Relaxed structures from a DFT study of SiMe3(NMe2) adsorbed on bare MgO(100)

They can include metastable forms and reference structures, such as a clean host or a free molecule. Learned potentials proposed many of the starting structures, and made any amorphous part.

A slab (C5H15Mg48NO48Si), relaxed in r2SCAN+rVV10 with the first 32 atoms held:
118
Lattice="11.8655 0 0 0 11.8655 0 0 0 25" pbc="T T F"
O 1.464 1.476 5
O 4.431 1.476 5
O 7.397 1.476 5
O 10.364 1.476 5
Mg 2.948 2.96 5.04
Mg 5.915 2.96 5.04
Mg 8.881 2.96 5.04
Mg 11.847 2.96 5.04
O 1.464 4.442 5
O 4.431 4.442 5
O 7.397 4.442 5
O 10.364 4.442 5
Mg 2.948 5.926 5.04
Mg 5.915 5.926 5.04
Mg 8.881 5.926 5.04
Mg 11.847 5.926 5.04
O 1.464 7.408 5
O 4.431 7.408 5
O 7.397 7.408 5
O 10.364 7.408 5
Mg 2.948 8.892 5.04
Mg 5.915 8.892 5.04
Mg 8.881 8.892 5.04
Mg 11.847 8.892 5.04
O 1.464 10.375 5
O 4.431 10.375 5
O 7.397 10.375 5
O 10.364 10.375 5
Mg 2.948 11.859 5.04
Mg 5.915 11.859 5.04
Mg 8.881 11.859 5.04
Mg 11.847 11.859 5.04
Mg 1.456 1.467 7.128
Mg 4.431 1.476 7.116
Mg 7.399 1.476 7.119
Mg 10.373 1.465 7.132
O 2.95 2.962 7.116
O 5.915 2.959 7.121
O 8.879 2.961 7.119
O 11.846 2.963 7.119
Mg 1.465 4.442 7.117
Mg 4.431 4.442 7.117
Mg 7.397 4.442 7.118
Mg 10.363 4.442 7.116
O 2.948 5.925 7.121
O 5.914 5.925 7.12
O 8.879 5.925 7.119
O 11.847 5.926 7.121
Mg 1.464 7.41 7.118
Mg 4.431 7.408 7.117
Mg 7.397 7.408 7.116
Mg 10.364 7.41 7.117
O 2.949 8.89 7.118
O 5.914 8.89 7.119
O 8.88 8.891 7.117
O 11.846 8.889 7.122
Mg 1.454 10.384 7.131
Mg 4.431 10.374 7.116
Mg 7.399 10.376 7.117
Mg 10.376 10.387 7.134
O 2.952 11.857 7.118
O 5.915 11.858 7.12
O 8.878 11.858 7.122
O 11.848 11.859 7.136
O 1.482 1.493 9.228
O 4.433 1.475 9.243
O 7.395 1.476 9.243
O 10.35 1.489 9.245
Mg 2.95 2.961 9.187
Mg 5.914 2.958 9.198
Mg 8.878 2.961 9.19
Mg 11.845 2.962 9.185
O 1.464 4.444 9.244
O 4.431 4.443 9.241
O 7.396 4.443 9.242
O 10.363 4.445 9.243
Mg 2.946 5.925 9.198
Mg 5.913 5.925 9.198
Mg 8.88 5.925 9.196
Mg 11.846 5.926 9.198
O 1.465 7.406 9.244
O 4.432 7.407 9.242
O 7.397 7.407 9.241
O 10.358 7.406 9.239
Mg 2.95 8.889 9.189
Mg 5.914 8.891 9.196
Mg 8.878 8.889 9.178
Mg 11.847 8.893 9.198
O 1.478 10.361 9.243
O 4.434 10.374 9.242
O 7.395 10.37 9.24
O 10.356 10.367 9.249
Mg 2.952 11.855 9.184
Mg 5.915 11.858 9.198
Mg 8.882 11.858 9.199
Mg 11.856 0 9.362
H 2.24 0.622 11.58
H 0.66 2.226 11.581
H 10.646 8.712 11.552
H 8.698 10.688 11.557
H 9.138 0.529 11.695
H 0.495 9.122 11.699
N 0.2 0.193 11.803
H 10.802 1.891 11.824
H 1.879 10.769 11.82
C 11.807 1.605 12.127
C 1.608 11.778 12.126
C 11.389 9.184 12.2
C 9.182 11.425 12.201
Si 10.944 10.953 12.634
H 11.469 8.572 13.102
H 8.572 11.52 13.103
H 1.825 0.042 13.195
H 0.075 1.82 13.197
C 11.147 11.149 14.49
H 10.921 0.296 14.832
H 0.287 10.893 14.83
H 10.453 10.474 14.999

A slab (C5H15Mg48NO48Si), relaxed in r2SCAN+rVV10 with the first 32 atoms held:
118
Lattice="11.8655 0 0 0 11.8655 0 0 0 25" pbc="T T F"
O 1.464 1.476 5
O 4.431 1.476 5
O 7.397 1.476 5
O 10.364 1.476 5
Mg 2.948 2.96 5.04
Mg 5.915 2.96 5.04
Mg 8.881 2.96 5.04
Mg 11.847 2.96 5.04
O 1.464 4.442 5
O 4.431 4.442 5
O 7.397 4.442 5
O 10.364 4.442 5
Mg 2.948 5.926 5.04
Mg 5.915 5.926 5.04
Mg 8.881 5.926 5.04
Mg 11.847 5.926 5.04
O 1.464 7.408 5
O 4.431 7.408 5
O 7.397 7.408 5
O 10.364 7.408 5
Mg 2.948 8.892 5.04
Mg 5.915 8.892 5.04
Mg 8.881 8.892 5.04
Mg 11.847 8.892 5.04
O 1.464 10.375 5
O 4.431 10.375 5
O 7.397 10.375 5
O 10.364 10.375 5
Mg 2.948 11.859 5.04
Mg 5.915 11.859 5.04
Mg 8.881 11.859 5.04
Mg 11.847 11.859 5.04
Mg 1.454 1.485 7.132
Mg 4.43 1.475 7.116
Mg 7.399 1.477 7.117
Mg 10.376 1.489 7.134
O 2.952 2.958 7.119
O 5.914 2.959 7.12
O 8.878 2.959 7.122
O 11.848 2.96 7.136
Mg 1.456 4.433 7.129
Mg 4.431 4.443 7.116
Mg 7.399 4.442 7.119
Mg 10.373 4.432 7.132
O 2.95 5.928 7.116
O 5.914 5.926 7.121
O 8.879 5.927 7.118
O 11.846 5.93 7.119
Mg 1.465 7.408 7.117
Mg 4.431 7.409 7.117
Mg 7.397 7.408 7.118
Mg 10.363 7.408 7.116
O 2.948 8.892 7.12
O 5.914 8.892 7.12
O 8.879 8.892 7.119
O 11.847 8.892 7.12
Mg 1.464 10.377 7.118
Mg 4.43 10.375 7.117
Mg 7.396 10.374 7.116
Mg 10.364 10.377 7.117
O 2.949 11.857 7.119
O 5.914 11.857 7.119
O 8.88 11.858 7.117
O 11.846 11.856 7.122
O 1.478 1.462 9.244
O 4.434 1.475 9.243
O 7.395 1.471 9.239
O 10.356 1.468 9.249
Mg 2.951 2.957 9.185
Mg 5.915 2.959 9.198
Mg 8.882 2.959 9.199
O 4.433 4.442 9.244
O 7.395 4.443 9.243
O 1.482 4.46 9.228
O 10.35 4.456 9.244
Mg 2.95 5.928 9.187
Mg 5.914 5.924 9.198
Mg 8.878 5.928 9.189
Mg 11.845 5.929 9.185
O 1.464 7.411 9.244
O 4.431 7.409 9.241
O 7.396 7.409 9.242
O 10.363 7.412 9.243
Mg 2.946 8.892 9.198
Mg 5.913 8.891 9.198
Mg 8.88 8.891 9.196
Mg 11.846 8.893 9.198
O 1.465 10.373 9.244
O 4.431 10.374 9.242
O 7.396 10.374 9.241
O 10.359 10.373 9.239
Mg 2.95 11.856 9.189
Mg 5.913 11.858 9.196
Mg 8.877 11.855 9.178
Mg 11.847 11.86 9.199
Mg 11.855 2.968 9.362
H 8.685 1.803 11.552
H 2.232 3.601 11.586
H 0.652 5.205 11.574
H 10.639 11.698 11.554
H 0.486 0.236 11.723
H 9.137 3.51 11.665
H 1.869 1.882 11.823
N 0.191 3.173 11.804
H 10.794 4.873 11.822
C 1.598 2.891 12.129
C 11.8 4.586 12.123
C 11.374 0.302 12.211
C 9.172 2.548 12.187
Si 10.929 2.073 12.634
H 8.558 2.662 13.083
H 11.439 11.557 13.116
H 1.813 3.019 13.199
H 0.071 4.804 13.192
C 11.119 2.281 14.49
H 0.258 2.034 14.839
H 10.885 3.295 14.823
H 10.425 1.607 14.999

A slab (C5H15Mg48NO48Si), relaxed in r2SCAN+rVV10 with the first 32 atoms held:
118
Lattice="11.8655 0 0 0 11.8655 0 0 0 25" pbc="T T F"
O 1.464 1.476 5
O 4.431 1.476 5
O 7.397 1.476 5
O 10.364 1.476 5
Mg 2.948 2.96 5.04
Mg 5.915 2.96 5.04
Mg 8.881 2.96 5.04
Mg 11.847 2.96 5.04
O 1.464 4.442 5
O 4.431 4.442 5
O 7.397 4.442 5
O 10.364 4.442 5
Mg 2.948 5.926 5.04
Mg 5.915 5.926 5.04
Mg 8.881 5.926 5.04
Mg 11.847 5.926 5.04
O 1.464 7.408 5
O 4.431 7.408 5
O 7.397 7.408 5
O 10.364 7.408 5
Mg 2.948 8.892 5.04
Mg 5.915 8.892 5.04
Mg 8.881 8.892 5.04
Mg 11.847 8.892 5.04
O 1.464 10.375 5
O 4.431 10.375 5
O 7.397 10.375 5
O 10.364 10.375 5
Mg 2.948 11.859 5.04
Mg 5.915 11.859 5.04
Mg 8.881 11.859 5.04
Mg 11.847 11.859 5.04
Mg 1.452 1.464 7.134
Mg 4.43 1.476 7.116
Mg 7.398 1.477 7.116
Mg 10.375 1.467 7.132
O 2.949 2.96 7.117
O 5.915 2.961 7.119
O 8.879 2.961 7.119
O 11.848 2.962 7.123
Mg 1.464 4.441 7.117
Mg 4.432 4.444 7.116
Mg 7.398 4.443 7.118
Mg 10.364 4.441 7.119
O 2.949 5.926 7.119
O 5.915 5.926 7.12
O 8.881 5.926 7.121
O 11.847 5.926 7.121
Mg 1.466 7.409 7.116
Mg 4.432 7.409 7.117
Mg 7.397 7.409 7.118
Mg 10.364 7.409 7.117
O 2.95 8.89 7.118
O 5.914 8.892 7.12
O 8.878 8.889 7.116
O 11.848 8.888 7.119
Mg 1.456 10.386 7.132
Mg 4.429 10.376 7.118
Mg 7.398 10.375 7.117
Mg 10.373 10.384 7.129
O 2.95 11.859 7.122
O 5.914 11.859 7.12
O 8.877 11.86 7.119
O 11.846 11.858 7.136
O 1.473 1.484 9.249
O 4.434 1.481 9.239
O 7.395 1.477 9.243
O 10.35 1.49 9.244
Mg 2.951 2.963 9.178
Mg 5.915 2.96 9.196
Mg 8.879 2.962 9.189
Mg 11.848 2.958 9.199
O 1.47 4.445 9.239
O 4.432 4.444 9.241
O 7.397 4.444 9.242
O 10.364 4.445 9.244
Mg 2.949 5.927 9.196
Mg 5.915 5.926 9.198
Mg 8.882 5.926 9.198
Mg 11.848 5.925 9.198
O 1.466 7.406 9.243
O 4.432 7.409 9.242
O 7.397 7.409 9.242
O 10.365 7.407 9.244
Mg 2.951 8.89 9.189
Mg 5.915 8.893 9.198
Mg 8.879 8.89 9.187
Mg 11.85 8.889 9.185
O 1.479 10.362 9.244
O 4.434 10.375 9.243
O 7.396 10.376 9.244
O 10.347 10.358 9.228
Mg 2.947 11.859 9.198
Mg 5.913 11.859 9.198
Mg 8.877 11.861 9.185
Mg 11.839 11.851 9.362
H 3.127 1.184 11.551
H 1.164 3.146 11.552
H 11.198 9.615 11.582
H 9.604 11.206 11.58
H 11.32 2.716 11.693
H 2.708 11.339 11.705
H 9.949 1.062 11.823
H 1.054 9.966 11.822
N 11.64 11.653 11.803
C 10.229 0.055 12.127
C 0.046 10.243 12.127
C 2.652 0.447 12.202
C 0.424 2.667 12.198
Si 0.886 0.903 12.634
H 3.264 0.367 13.104
H 0.334 3.28 13.098
H 11.781 10.028 13.197
H 10.013 11.788 13.196
C 0.685 0.706 14.49
H 11.541 0.945 14.83
H 0.927 11.563 14.832
H 1.368 1.392 14.999

A slab (C5H15Mg48NO48Si), relaxed in r2SCAN+rVV10 with the first 32 atoms held:
118
Lattice="11.8655 0 0 0 11.8655 0 0 0 25" pbc="T T F"
O 1.464 1.476 5
O 4.431 1.476 5
O 7.397 1.476 5
O 10.364 1.476 5
Mg 2.948 2.96 5.04
Mg 5.915 2.96 5.04
Mg 8.881 2.96 5.04
Mg 11.847 2.96 5.04
O 1.464 4.442 5
O 4.431 4.442 5
O 7.397 4.442 5
O 10.364 4.442 5
Mg 2.948 5.926 5.04
Mg 5.915 5.926 5.04
Mg 8.881 5.926 5.04
Mg 11.847 5.926 5.04
O 1.464 7.408 5
O 4.431 7.408 5
O 7.397 7.408 5
O 10.364 7.408 5
Mg 2.948 8.892 5.04
Mg 5.915 8.892 5.04
Mg 8.881 8.892 5.04
Mg 11.847 8.892 5.04
O 1.464 10.375 5
O 4.431 10.375 5
O 7.397 10.375 5
O 10.364 10.375 5
Mg 2.948 11.859 5.04
Mg 5.915 11.859 5.04
Mg 8.881 11.859 5.04
Mg 11.847 11.859 5.04
Mg 1.464 1.475 7.116
Mg 4.432 1.477 7.116
Mg 7.398 1.477 7.117
Mg 10.364 1.474 7.118
O 2.949 2.96 7.119
O 5.915 2.96 7.12
O 8.88 2.959 7.12
O 11.847 2.959 7.121
Mg 1.466 4.443 7.116
Mg 4.432 4.443 7.117
Mg 7.397 4.443 7.118
Mg 10.364 4.443 7.117
O 2.949 5.924 7.119
O 5.914 5.926 7.121
O 8.878 5.923 7.116
O 11.848 5.921 7.119
Mg 1.456 7.42 7.132
Mg 4.429 7.409 7.118
Mg 7.398 7.409 7.117
Mg 10.373 7.418 7.129
O 2.95 8.892 7.122
O 5.914 8.892 7.12
O 8.876 8.893 7.118
O 11.846 8.891 7.136
Mg 1.452 10.363 7.133
Mg 4.43 10.375 7.116
Mg 7.398 10.376 7.116
Mg 10.375 10.366 7.132
O 2.949 11.859 7.117
O 5.915 11.86 7.119
O 8.879 11.86 7.118
O 11.847 11.861 7.122
O 1.47 1.479 9.239
O 4.432 1.477 9.241
O 7.397 1.477 9.242
O 10.363 1.479 9.243
Mg 2.949 2.96 9.196
Mg 5.915 2.96 9.198
Mg 8.882 2.959 9.198
Mg 11.848 2.958 9.198
O 1.466 4.44 9.243
O 4.432 4.442 9.242
O 7.397 4.442 9.242
O 10.365 4.44 9.244
Mg 2.95 5.924 9.19
Mg 5.914 5.927 9.198
Mg 8.879 5.923 9.187
Mg 11.849 5.922 9.185
O 1.478 7.396 9.244
O 4.434 7.409 9.244
O 7.395 7.41 9.244
O 10.347 7.392 9.228
Mg 2.947 8.893 9.199
Mg 5.913 8.893 9.198
Mg 8.877 8.895 9.184
O 1.473 10.383 9.249
O 4.434 10.38 9.239
O 7.395 10.376 9.243
O 10.35 10.389 9.243
Mg 2.951 11.861 9.178
Mg 5.915 11.859 9.196
Mg 8.879 11.861 9.189
Mg 11.847 11.857 9.199
Mg 11.839 8.884 9.362
H 1.152 0.179 11.545
H 11.195 6.647 11.584
H 9.598 8.235 11.576
H 3.12 10.088 11.561
H 2.697 8.378 11.705
H 11.307 11.614 11.688
H 1.049 7 11.827
N 11.632 8.685 11.804
H 9.94 9.957 11.818
C 0.04 7.277 12.13
C 10.221 8.951 12.123
C 2.642 9.349 12.207
C 0.412 11.567 12.193
Si 0.875 9.805 12.634
H 0.322 0.317 13.091
H 3.251 9.264 13.11
H 11.774 7.062 13.2
H 10.003 8.819 13.192
C 0.669 9.613 14.49
H 0.909 8.606 14.837
H 11.523 9.854 14.826
H 1.35 10.301 14.999
